Relaxed structures: Fm-3m CaO(100) on P63mc ZnO(11-20)

5 cells of CaO(100) on 2 of ZnO(11-20), with [031] along [1-101]; the film is strained by +4.5% and −2.9% in the plane and −0.2% along its normal. The learned potential PET-MAD placed the film on the substrate, for up to three pairs of terminations. DFT then relaxed up to 6 Å on each side of the interface, with the rest of the substrate held and the rest of the film rigid, and the same atoms of each slab alone.

The interface (40 Ca, 96 O and 56 Zn atoms), relaxed in r2SCAN+rVV10:
192
Lattice="5.2019 5.5981 0 -5.2019 5.5981 0 0 0 53.76" pbc="T T F"
O 0.642 4.628 7.001
O -1.96 6.578 6.999
O 3.242 6.578 6.999
O 0.642 10.227 7.001
Zn -0.137 0.711 7.245
Zn -2.737 4.895 7.247
Zn 2.465 4.895 7.247
Zn -0.137 6.309 7.245
O 0.631 1.843 8.621
Zn 0 3.692 8.568
O -1.97 3.761 8.62
O 3.232 3.761 8.62
O 0.631 7.442 8.621
Zn -2.601 7.509 8.57
Zn 2.601 7.509 8.57
Zn 0 9.29 8.568
O 0.618 4.651 10.218
O -1.984 6.548 10.217
O 3.218 6.548 10.217
O 0.618 10.249 10.218
Zn -0.009 0.916 10.251
Zn -2.609 4.683 10.252
Zn 2.592 4.683 10.252
Zn -0.009 6.514 10.251
O 0.627 1.866 11.84
O -1.973 3.732 11.84
Zn 0.002 3.732 11.84
O 3.228 3.732 11.84
Zn -2.599 7.464 11.84
O 0.627 7.464 11.84
Zn 2.603 7.464 11.84
Zn 0.002 9.33 11.84
Zn 0.002 0.933 13.456
Zn -2.599 4.665 13.456
O 0.627 4.665 13.456
Zn 2.603 4.665 13.456
O -1.974 6.531 13.456
Zn 0.002 6.531 13.456
O 3.228 6.531 13.456
O 0.627 10.263 13.456
O 0.627 1.866 15.072
O -1.973 3.732 15.072
Zn 0.002 3.732 15.072
O 3.228 3.732 15.072
Zn -2.599 7.464 15.072
O 0.627 7.464 15.072
Zn 2.603 7.464 15.072
Zn 0.002 9.33 15.072
Zn 0.002 0.933 16.688
Zn -2.599 4.665 16.688
O 0.627 4.665 16.688
Zn 2.603 4.665 16.688
O -1.974 6.531 16.688
Zn 0.002 6.531 16.688
O 3.228 6.531 16.688
O 0.627 10.263 16.688
O 0.627 1.866 18.304
O -1.973 3.732 18.304
Zn 0.002 3.732 18.304
O 3.228 3.732 18.304
Zn -2.599 7.464 18.304
O 0.627 7.464 18.304
Zn 2.603 7.464 18.304
Zn 0.002 9.33 18.304
Zn 0.002 0.933 19.92
Zn -2.599 4.665 19.92
O 0.627 4.665 19.92
Zn 2.603 4.665 19.92
O -1.974 6.531 19.92
Zn 0.002 6.531 19.92
O 3.228 6.531 19.92
O 0.627 10.263 19.92
O 0.627 1.866 21.536
O -1.973 3.732 21.536
Zn 0.002 3.732 21.536
O 3.228 3.732 21.536
Zn -2.599 7.464 21.536
O 0.627 7.464 21.536
Zn 2.603 7.464 21.536
Zn 0.002 9.33 21.536
Zn -0.015 0.932 23.149
Zn -2.615 4.647 23.138
Zn 2.59 4.676 23.147
O -1.955 6.5 23.108
Zn 0.02 6.521 23.147
O 0.618 4.652 23.158
O 3.216 6.537 23.156
O 0.612 10.262 23.168
O -1.967 3.712 24.728
Zn -2.584 7.479 24.653
O 0.614 7.506 24.74
O 0.644 1.836 24.766
Zn 0.012 3.706 24.791
O 3.189 3.745 24.759
Zn 2.59 7.453 24.793
Zn -0.047 9.364 24.802
Zn -2.715 4.693 26.25
O -1.994 6.526 26.307
Zn 0.018 6.548 26.34
Zn -0.012 0.94 26.42
O 0.647 4.682 26.364
O 3.254 6.493 26.376
Zn 2.651 4.651 26.476
O 0.54 10.243 26.483
Zn -3.006 7.744 27.417
O -1.736 9.08 27.842
O 0.387 2.262 27.857
O -2.25 3.796 27.864
Zn -0.364 4.235 27.97
O 0.901 7.085 27.959
Zn 2.888 7.476 28.034
Zn 0.21 8.885 27.972
O -0.571 4.919 29.913
O 3.378 7.282 29.994
Ca -2.778 4.181 30.053
Ca 4.419 5.188 30.095
Ca 1.319 6.141 30.063
Ca -1.742 7.601 30.084
O 0.302 8.779 30.082
Ca 0.406 2.733 30.165
O -3.703 6.287 30.233
O 2.36 4.044 30.339
O -1.691 7.392 32.44
O 0.305 2.887 32.511
O -2.752 4.03 32.472
Ca 2.411 4.047 32.533
Ca -0.692 5.133 32.464
O 4.49 5.195 32.474
Ca -3.801 6.268 32.502
O 1.337 6.308 32.459
Ca 3.428 7.394 32.47
Ca 0.351 8.551 32.457
Ca 0.338 2.921 34.858
Ca -2.783 4.041 34.858
O 2.419 4.041 34.858
O -0.702 5.16 34.858
Ca 4.5 5.161 34.858
O -3.823 6.28 34.858
Ca 1.379 6.28 34.858
Ca -1.742 7.4 34.858
O 3.46 7.4 34.858
O 0.338 8.519 34.858
O 0.338 2.921 37.25
O -2.783 4.041 37.25
Ca 2.419 4.041 37.25
Ca -0.702 5.16 37.25
O 4.5 5.161 37.25
Ca -3.823 6.28 37.25
O 1.379 6.28 37.25
O -1.742 7.4 37.25
Ca 3.46 7.4 37.25
Ca 0.338 8.519 37.25
Ca 0.338 2.921 39.643
Ca -2.783 4.041 39.643
O 2.419 4.041 39.643
O -0.702 5.16 39.643
Ca 4.5 5.161 39.643
O -3.823 6.28 39.643
Ca 1.379 6.28 39.643
Ca -1.742 7.4 39.643
O 3.46 7.4 39.643
O 0.338 8.519 39.643
O 0.338 2.921 42.035
O -2.783 4.041 42.035
Ca 2.419 4.041 42.035
Ca -0.702 5.16 42.035
O 4.5 5.161 42.035
Ca -3.823 6.28 42.035
O 1.379 6.28 42.035
O -1.742 7.4 42.035
Ca 3.46 7.4 42.035
Ca 0.338 8.519 42.035
Ca 0.338 2.922 44.418
Ca -2.783 4.042 44.418
O 2.418 4.041 44.408
O -0.703 5.161 44.408
Ca 4.499 5.161 44.418
O -3.824 6.28 44.408
Ca 1.378 6.281 44.418
Ca -1.743 7.401 44.418
O 3.458 7.4 44.408
O 0.337 8.52 44.408
O 0.337 2.919 46.741
O -2.784 4.039 46.741
O 4.499 5.159 46.741
O 1.378 6.278 46.741
O -1.743 7.398 46.741
Ca 2.418 4.041 46.772
Ca -0.703 5.161 46.772
Ca -3.824 6.28 46.772
Ca 3.458 7.4 46.772
Ca 0.337 8.52 46.772

The strained slab of Fm-3m CaO(100) alone (40 Ca and 40 O atoms), relaxed in r2SCAN+rVV10:
80
Lattice="5.2019 5.5981 0 -5.2019 5.5981 0 0 0 30.24" pbc="T T F"
Ca 0.328 2.919 6.805
Ca -2.793 4.039 6.805
O 2.409 4.038 6.825
O -0.712 5.157 6.825
Ca 4.49 5.158 6.805
O -3.833 6.277 6.825
Ca 1.368 6.278 6.805
Ca -1.753 7.397 6.805
O 3.449 7.397 6.825
O 0.328 8.516 6.825
O 0.328 2.919 9.144
O -2.793 4.038 9.144
O 4.49 5.158 9.144
O 1.369 6.278 9.144
O -1.752 7.397 9.144
Ca 2.409 4.038 9.153
Ca -0.712 5.158 9.153
Ca -3.833 6.278 9.153
Ca 3.45 7.397 9.153
Ca 0.328 8.517 9.153
Ca 0.329 2.919 11.532
Ca -2.792 4.038 11.532
O 2.409 4.038 11.532
O -0.712 5.158 11.532
Ca 4.49 5.158 11.532
O -3.833 6.278 11.532
Ca 1.369 6.278 11.532
Ca -1.752 7.397 11.532
O 3.45 7.397 11.532
O 0.329 8.517 11.532
O 0.329 2.919 13.924
O -2.792 4.038 13.924
Ca 2.409 4.038 13.924
Ca -0.712 5.158 13.924
O 4.49 5.158 13.924
Ca -3.833 6.278 13.924
O 1.369 6.278 13.924
O -1.752 7.397 13.924
Ca 3.45 7.397 13.924
Ca 0.329 8.517 13.924
Ca 0.329 2.919 16.316
Ca -2.792 4.038 16.316
O 2.409 4.038 16.316
O -0.712 5.158 16.316
Ca 4.49 5.158 16.316
O -3.833 6.278 16.316
Ca 1.369 6.278 16.316
Ca -1.752 7.397 16.316
O 3.45 7.397 16.316
O 0.329 8.517 16.316
O 0.329 2.919 18.709
O -2.792 4.038 18.709
Ca 2.409 4.038 18.709
Ca -0.712 5.158 18.709
O 4.49 5.158 18.709
Ca -3.833 6.278 18.709
O 1.369 6.278 18.709
O -1.752 7.397 18.709
Ca 3.45 7.397 18.709
Ca 0.329 8.517 18.709
Ca 0.328 2.92 21.091
Ca -2.793 4.039 21.091
O 2.408 4.039 21.082
O -0.713 5.159 21.082
Ca 4.49 5.159 21.091
O -3.834 6.278 21.082
Ca 1.369 6.279 21.091
Ca -1.753 7.398 21.091
O 3.449 7.398 21.082
O 0.327 8.517 21.082
O 0.328 2.917 23.414
O -2.793 4.036 23.414
Ca 2.408 4.039 23.446
Ca -0.713 5.158 23.446
O 4.489 5.156 23.414
Ca -3.834 6.278 23.446
O 1.368 6.276 23.414
O -1.753 7.395 23.414
Ca 3.449 7.398 23.446
Ca 0.327 8.517 23.446
